Relaxed structures from a DFT study of C on Al's site next to Zn on Al's site in Al2O3 (R-3c)

They can include metastable forms, forms that only their symmetry keeps from distorting, and reference structures, such as a clean host or a free molecule. Many lattices were held, and may come from another functional. Learned potentials proposed many of the starting structures, and made any amorphous part.

A supercell with the defect (30 Al, 1 C, 48 O and 1 Zn atoms), relaxed in r2SCAN:
80
Lattice="4.7596 8.2438 0 9.5191 0 0 4.7596 -2.7479 -8.6642" pbc="T T T"
Al 9.525 0.003 -8.442
Al 14.268 -0.012 -8.433
Al 11.909 4.128 -8.446
Al 16.649 4.107 -8.424
O 5.585 -1.398 -7.704
O 7.913 -0.024 -7.712
O 12.686 5.538 -7.692
O 12.605 -0.12 -7.569
O 10.254 1.511 -7.575
O 12.83 2.74 -7.612
O 8.084 2.774 -7.567
O 15.023 3.961 -7.566
O 17.327 5.597 -7.601
O 10.4 -1.377 -7.539
O 15.024 1.432 -7.522
O 10.265 4.044 -7.547
Al 9.475 5.564 -6.855
Al 7.226 1.326 -6.817
Al 14.218 5.438 -6.83
Al 11.898 1.394 -6.748
Al 11.861 -1.38 -6.263
Al 14.292 2.722 -6.268
Al 9.534 2.773 -6.254
O 4.004 -1.63 -5.463
O 6.626 -0.279 -5.471
C 7.213 -1.407 -5.436
O 8.529 -1.437 -5.378
O 11.142 0.108 -5.406
O 8.588 1.37 -5.402
O 13.274 1.473 -5.444
O 6.429 2.533 -5.398
O 11.156 2.682 -5.405
O 8.839 4.244 -5.399
O 13.566 4.246 -5.41
O 15.661 5.503 -5.411
O 11.294 5.734 -5.384
Zn 4.738 -0.005 -4.705
Al 7.148 4.114 -4.589
Al 9.533 0.073 -4.511
Al 11.962 4.076 -4.514
Al 11.928 1.358 -4.078
Al 7.183 1.449 -3.99
Al 14.321 5.417 -4.027
Al 9.425 5.531 -4.022
O 5.707 4.067 -3.253
O 10.463 4.167 -3.294
O 14.963 6.977 -3.286
O 3.242 0.007 -3.193
O 8.051 0.011 -3.241
O 5.563 1.272 -3.21
O 10.248 1.278 -3.248
O 7.914 2.912 -3.244
O 12.639 2.86 -3.239
O 7.803 5.392 -3.249
O 12.668 5.379 -3.223
O 10.272 6.901 -3.186
Al 4.769 2.709 -2.379
Al 9.561 2.774 -2.394
Al 7.108 6.897 -2.386
Al 11.896 6.859 -2.356
Al 4.74 -0.013 -1.98
Al 9.517 0.024 -1.882
Al 7.143 4.127 -1.908
Al 11.929 4.104 -1.882
O 1.631 -0.127 -1.085
O 6.393 -0.135 -1.069
O 4.051 1.487 -1.1
O 8.742 1.504 -1.125
O 6.235 2.756 -1.059
O 10.969 2.753 -1.106
O 4.078 4.039 -1.119
O 8.802 4.018 -1.085
O 6.395 5.608 -1.088
O 8.601 6.83 -1.123
O 13.358 6.879 -1.069
O 11.194 5.576 -1.042
Al 7.121 1.361 -0.244
Al 4.768 5.501 -0.231
Al 9.512 5.496 -0.248
Al 2.389 1.371 -0.076

A supercell with the defect (30 Al, 1 C, 48 O and 1 Zn atoms), relaxed in HSE06:
80
Lattice="4.7596 8.2438 0 9.5191 0 0 4.7596 -2.7479 -8.6642" pbc="T T T"
Al 9.525 0.004 -8.441
Al 14.267 -0.011 -8.432
Al 11.909 4.128 -8.446
Al 16.649 4.106 -8.424
O 5.584 -1.398 -7.707
O 7.913 -0.024 -7.715
O 12.686 5.537 -7.694
O 12.604 -0.121 -7.569
O 10.254 1.512 -7.574
O 12.83 2.741 -7.612
O 8.085 2.774 -7.568
O 15.023 3.96 -7.566
O 17.325 5.597 -7.603
O 10.399 -1.378 -7.539
O 15.025 1.433 -7.522
O 10.264 4.046 -7.547
Al 9.473 5.565 -6.859
Al 7.228 1.327 -6.82
Al 14.217 5.437 -6.833
Al 11.899 1.394 -6.748
Al 11.86 -1.381 -6.262
Al 14.292 2.722 -6.268
Al 9.535 2.774 -6.252
O 4.004 -1.633 -5.465
O 6.631 -0.284 -5.465
C 7.215 -1.408 -5.43
O 8.523 -1.437 -5.377
O 11.141 0.108 -5.406
O 8.588 1.37 -5.402
O 13.274 1.472 -5.446
O 6.43 2.532 -5.399
O 11.157 2.682 -5.404
O 8.838 4.243 -5.4
O 13.566 4.246 -5.41
O 15.66 5.502 -5.411
O 11.299 5.739 -5.381
Zn 4.738 -0.008 -4.705
Al 7.148 4.114 -4.591
Al 9.533 0.074 -4.51
Al 11.963 4.076 -4.514
Al 11.928 1.358 -4.077
Al 7.184 1.45 -3.987
Al 14.322 5.417 -4.025
Al 9.424 5.529 -4.02
O 5.708 4.066 -3.253
O 10.464 4.167 -3.294
O 14.962 6.977 -3.287
O 3.242 0.007 -3.194
O 8.051 0.012 -3.239
O 5.564 1.272 -3.211
O 10.248 1.278 -3.248
O 7.915 2.913 -3.244
O 12.64 2.86 -3.239
O 7.802 5.392 -3.249
O 12.669 5.378 -3.222
O 10.271 6.9 -3.185
Al 4.77 2.708 -2.38
Al 9.562 2.774 -2.395
Al 7.107 6.898 -2.387
Al 11.895 6.858 -2.357
Al 4.739 -0.013 -1.979
Al 9.517 0.024 -1.879
Al 7.143 4.127 -1.907
Al 11.93 4.104 -1.88
O 1.631 -0.127 -1.086
O 6.393 -0.136 -1.069
O 4.051 1.487 -1.101
O 8.742 1.504 -1.125
O 6.236 2.756 -1.058
O 10.968 2.754 -1.107
O 4.079 4.039 -1.119
O 8.802 4.018 -1.084
O 6.395 5.609 -1.088
O 8.601 6.83 -1.124
O 13.358 6.879 -1.069
O 11.194 5.576 -1.042
Al 7.121 1.361 -0.246
Al 4.768 5.501 -0.232
Al 9.511 5.497 -0.25
Al 2.388 1.372 -0.076

A supercell with the defect (30 Al, 1 C, 48 O and 1 Zn atoms), relaxed in PBEsol:
80
Lattice="4.7596 8.2438 0 9.5191 0 0 4.7596 -2.7479 -8.6642" pbc="T T T"
Al 9.524 0.004 -8.44
Al 14.267 -0.012 -8.431
Al 11.911 4.127 -8.444
Al 16.65 4.108 -8.42
O 5.59 -1.397 -7.699
O 7.91 -0.029 -7.707
O 12.68 5.542 -7.685
O 12.604 -0.121 -7.57
O 10.252 1.51 -7.575
O 12.831 2.74 -7.61
O 8.085 2.775 -7.566
O 15.023 3.961 -7.564
O 17.328 5.599 -7.597
O 10.401 -1.375 -7.539
O 15.021 1.436 -7.525
O 10.268 4.041 -7.545
Al 7.222 1.326 -6.817
Al 14.217 5.442 -6.828
Al 9.482 5.562 -6.849
Al 11.898 1.392 -6.749
Al 11.865 -1.379 -6.26
Al 14.291 2.725 -6.266
Al 9.533 2.769 -6.252
O 4.005 -1.625 -5.457
O 6.622 -0.272 -5.471
C 7.209 -1.406 -5.439
O 8.528 -1.438 -5.381
O 11.143 0.109 -5.407
O 8.586 1.37 -5.402
O 13.278 1.47 -5.44
O 6.431 2.532 -5.403
O 11.158 2.676 -5.404
O 8.844 4.249 -5.402
O 13.565 4.247 -5.409
O 15.658 5.504 -5.413
O 11.284 5.733 -5.388
Zn 4.739 -0.003 -4.706
Al 7.149 4.115 -4.597
Al 9.532 0.069 -4.515
Al 11.958 4.077 -4.518
Al 11.928 1.357 -4.076
Al 7.181 1.444 -3.992
Al 14.319 5.417 -4.026
Al 9.428 5.535 -4.021
O 5.709 4.063 -3.256
O 10.464 4.167 -3.293
O 7.8 5.391 -3.251
O 14.962 6.978 -3.286
O 3.245 0.006 -3.194
O 8.052 0.008 -3.242
O 5.561 1.268 -3.212
O 10.248 1.275 -3.247
O 7.915 2.914 -3.249
O 12.637 2.861 -3.238
O 12.665 5.379 -3.225
O 10.273 6.906 -3.187
Al 4.768 2.708 -2.382
Al 9.56 2.773 -2.398
Al 7.108 6.895 -2.388
Al 11.898 6.859 -2.358
Al 4.74 -0.014 -1.979
Al 9.519 0.025 -1.88
Al 7.143 4.126 -1.909
Al 11.929 4.103 -1.88
O 1.635 -0.125 -1.084
O 6.392 -0.137 -1.067
O 4.048 1.486 -1.099
O 8.74 1.506 -1.127
O 10.969 2.75 -1.104
O 6.234 2.756 -1.061
O 4.081 4.038 -1.121
O 8.803 4.016 -1.087
O 6.396 5.609 -1.09
O 8.601 6.829 -1.123
O 13.358 6.88 -1.068
O 11.196 5.577 -1.041
Al 7.12 1.361 -0.245
Al 4.768 5.502 -0.232
Al 9.515 5.495 -0.248
Al 2.388 1.371 -0.08

A supercell with the defect (30 Al, 1 C, 48 O and 1 Zn atoms), relaxed in RPBE:
80
Lattice="4.7596 8.2438 0 9.5191 0 0 4.7596 -2.7479 -8.6642" pbc="T T T"
Al 9.525 0.004 -8.44
Al 14.267 -0.013 -8.43
Al 11.911 4.129 -8.444
Al 16.649 4.108 -8.421
O 5.589 -1.395 -7.694
O 7.913 -0.028 -7.706
O 12.68 5.541 -7.682
O 12.607 -0.117 -7.567
O 10.254 1.507 -7.574
O 12.827 2.741 -7.612
O 8.081 2.775 -7.565
O 15.025 3.965 -7.563
O 17.33 5.594 -7.597
O 10.397 -1.375 -7.538
O 15.023 1.43 -7.521
O 10.27 4.045 -7.544
Al 7.223 1.325 -6.817
Al 14.216 5.443 -6.828
Al 9.482 5.561 -6.849
Al 11.897 1.394 -6.749
Al 11.864 -1.381 -6.26
Al 14.292 2.728 -6.266
Al 9.532 2.769 -6.251
O 4 -1.629 -5.458
O 6.627 -0.273 -5.48
C 7.213 -1.409 -5.446
O 8.536 -1.439 -5.39
O 11.141 0.105 -5.407
O 8.59 1.369 -5.402
O 13.275 1.479 -5.441
O 6.429 2.534 -5.401
O 11.153 2.682 -5.403
O 8.841 4.243 -5.401
O 13.563 4.243 -5.41
O 15.662 5.502 -5.413
O 11.284 5.728 -5.396
Zn 4.743 0 -4.714
Al 7.148 4.114 -4.598
Al 9.533 0.068 -4.515
Al 11.958 4.076 -4.517
Al 11.927 1.358 -4.075
Al 7.184 1.446 -3.991
Al 14.32 5.415 -4.026
Al 9.425 5.532 -4.02
O 5.705 4.061 -3.255
O 10.46 4.167 -3.293
O 7.8 5.395 -3.251
O 14.963 6.974 -3.286
O 3.24 0.007 -3.193
O 8.047 0.007 -3.242
O 5.565 1.272 -3.21
O 10.249 1.279 -3.247
O 7.919 2.911 -3.248
O 12.639 2.857 -3.237
O 12.668 5.382 -3.225
O 10.274 6.9 -3.187
Al 4.768 2.707 -2.381
Al 9.561 2.774 -2.396
Al 7.106 6.896 -2.388
Al 11.897 6.858 -2.359
Al 4.739 -0.014 -1.98
Al 9.518 0.025 -1.879
Al 7.143 4.126 -1.908
Al 11.929 4.102 -1.879
O 1.632 -0.12 -1.083
O 6.389 -0.134 -1.067
O 4.046 1.482 -1.099
O 8.738 1.502 -1.126
O 10.973 2.748 -1.103
O 6.238 2.756 -1.059
O 4.079 4.042 -1.12
O 8.801 4.02 -1.085
O 6.393 5.607 -1.09
O 8.605 6.83 -1.123
O 13.362 6.88 -1.068
O 11.194 5.572 -1.04
Al 7.12 1.36 -0.244
Al 4.768 5.503 -0.231
Al 9.513 5.495 -0.248
Al 2.388 1.372 -0.078
